Relaxed structures: Rh(111) on SiO2(111) (α-cristobalite structure)

The metal film is strained to fit the substrate, and the learned potential PET-MAD placed it. DFT then relaxed the substrate's upper half and the film's two nearest planes, with the rest of the film rigid.

The substrate's slab alone (64 O and 32 Si atoms), relaxed in r2SCAN+rVV10:
96
Lattice="6.9253 0 0 0 15.1651 0 0 0 31.4478" pbc="T T F"
O 4.514 3.784 5.529
O 6.15 6.009 5.5
O 1.052 11.367 5.529
O 2.687 13.591 5.5
Si 4.799 5.378 5.773
Si 1.336 12.96 5.773
O 5.914 1.303 6.311
O 3.511 6.261 6.253
O 2.451 8.885 6.311
O 0.048 13.843 6.253
Si 4.87 2.553 6.587
Si 1.407 10.136 6.587
O 3.436 1.875 6.882
O 6.899 9.458 6.882
Si 6.654 0.058 7.12
Si 3.191 7.641 7.12
O 1.179 0.565 7.672
O 4.642 8.147 7.672
O 1.288 3.142 7.768
O 5.54 3.483 7.755
O 4.75 10.724 7.768
O 2.077 11.066 7.755
Si 2.195 1.812 7.913
Si 5.657 9.394 7.913
O 2.214 7.22 8.347
O 5.677 14.803 8.347
Si 0.019 3.789 8.517
Si 3.481 11.372 8.517
O 0.3 5.366 8.651
O 3.763 12.949 8.651
O 2.909 1.812 9.361
Si 1.39 6.3 9.413
O 6.372 9.394 9.361
Si 4.853 13.882 9.413
O 6.722 3.077 9.959
O 3.259 10.66 9.959
O 2.387 5.367 10.265
O 5.85 12.949 10.265
O 0.516 7.231 10.412
O 3.979 14.813 10.412
Si 3.456 1.141 10.718
Si 6.918 8.723 10.718
O 4.715 4.555 10.861
O 1.253 12.137 10.861
Si 5.622 3.244 11.119
Si 2.159 10.826 11.119
O 4.715 1.932 11.377
O 1.253 9.515 11.377
Si 3.463 5.339 11.508
Si 0 12.921 11.508
O 2.287 1.164 11.8
O 5.75 8.747 11.8
O 4.037 6.788 11.879
O 0.574 14.37 11.879
O 6.459 3.417 12.506
O 2.997 11 12.506
Si 1.492 0.171 12.78
O 2.614 4.766 12.754
Si 4.955 7.754 12.78
O 6.076 12.348 12.754
O 0.463 1.091 13.596
O 3.925 8.673 13.596
O 5.988 6.953 13.717
O 2.526 14.535 13.717
Si 0.001 2.612 13.821
Si 3.464 10.195 13.821
Si 2.067 4.79 14.292
Si 5.53 12.372 14.292
O 1.197 3.441 14.521
O 4.66 11.023 14.521
O 5.65 2.414 14.792
O 1.221 6.073 14.797
O 2.187 9.996 14.792
O 4.684 13.655 14.797
O 3.479 4.674 15.104
O 0.016 12.257 15.104
Si 6.627 6.8 15.224
Si 3.165 14.382 15.224
O 3.947 0.614 15.828
O 0.484 8.196 15.828
O 5.99 5.356 15.923
O 2.527 12.939 15.923
O 1.664 0.118 15.954
O 5.127 7.7 15.954
Si 5.033 1.751 16.117
Si 1.57 9.334 16.117
Si 4.554 4.687 16.299
Si 1.092 12.27 16.299
Si 3.843 7.342 16.724
Si 0.38 14.925 16.724
O 4.636 3.155 16.928
O 1.173 10.738 16.928
O 6.205 0.872 16.973
O 2.742 8.455 16.973
O 3.793 5.852 17.315
O 0.331 13.434 17.315

The strained film alone (68 Rh atoms), relaxed in r2SCAN+rVV10:
68
Lattice="6.9253 0 0 0 15.1651 0 0 0 31.4478" pbc="T T F"
Rh 3.202 0.565 19.678
Rh 5.647 1.457 19.678
Rh 1.166 2.349 19.678
Rh 3.61 3.241 19.678
Rh 6.054 4.133 19.678
Rh 1.573 5.025 19.678
Rh 4.017 5.917 19.678
Rh 6.461 6.809 19.678
Rh 1.98 7.702 19.678
Rh 4.425 8.594 19.678
Rh 6.869 9.486 19.678
Rh 2.388 10.378 19.678
Rh 4.832 11.27 19.678
Rh 0.351 12.162 19.678
Rh 2.795 13.054 19.678
Rh 5.239 13.946 19.678
Rh 0.758 14.838 19.678
Rh 4.705 0.235 21.841
Rh 0.224 1.127 21.841
Rh 2.668 2.019 21.841
Rh 5.112 2.911 21.841
Rh 0.631 3.803 21.841
Rh 3.075 4.695 21.841
Rh 5.52 5.587 21.841
Rh 1.039 6.479 21.841
Rh 3.483 7.371 21.841
Rh 5.927 8.263 21.841
Rh 1.446 9.155 21.841
Rh 3.89 10.048 21.841
Rh 6.334 10.94 21.841
Rh 1.853 11.832 21.841
Rh 4.298 12.724 21.841
Rh 6.742 13.616 21.841
Rh 2.261 14.508 21.841
Rh 1.728 0.8 24.001
Rh 4.172 1.692 24.001
Rh 6.616 2.584 24.001
Rh 2.135 3.476 24.001
Rh 4.58 4.368 24.001
Rh 0.098 5.26 24.001
Rh 2.543 6.152 24.001
Rh 4.987 7.044 24.001
Rh 0.506 7.936 24.001
Rh 2.95 8.828 24.001
Rh 5.394 9.72 24.001
Rh 0.913 10.612 24.001
Rh 3.357 11.504 24.001
Rh 5.802 12.396 24.001
Rh 1.321 13.288 24.001
Rh 3.765 14.18 24.001
Rh 6.209 15.072 24.001
Rh 3.222 0.502 26.188
Rh 5.666 1.394 26.188
Rh 1.185 2.286 26.188
Rh 3.629 3.178 26.188
Rh 6.073 4.07 26.188
Rh 1.592 4.963 26.188
Rh 4.036 5.855 26.188
Rh 6.481 6.747 26.188
Rh 1.999 7.639 26.188
Rh 4.444 8.531 26.188
Rh 6.888 9.423 26.188
Rh 2.407 10.315 26.188
Rh 4.851 11.207 26.188
Rh 0.37 12.099 26.188
Rh 2.814 12.991 26.188
Rh 5.258 13.883 26.188
Rh 0.777 14.775 26.188
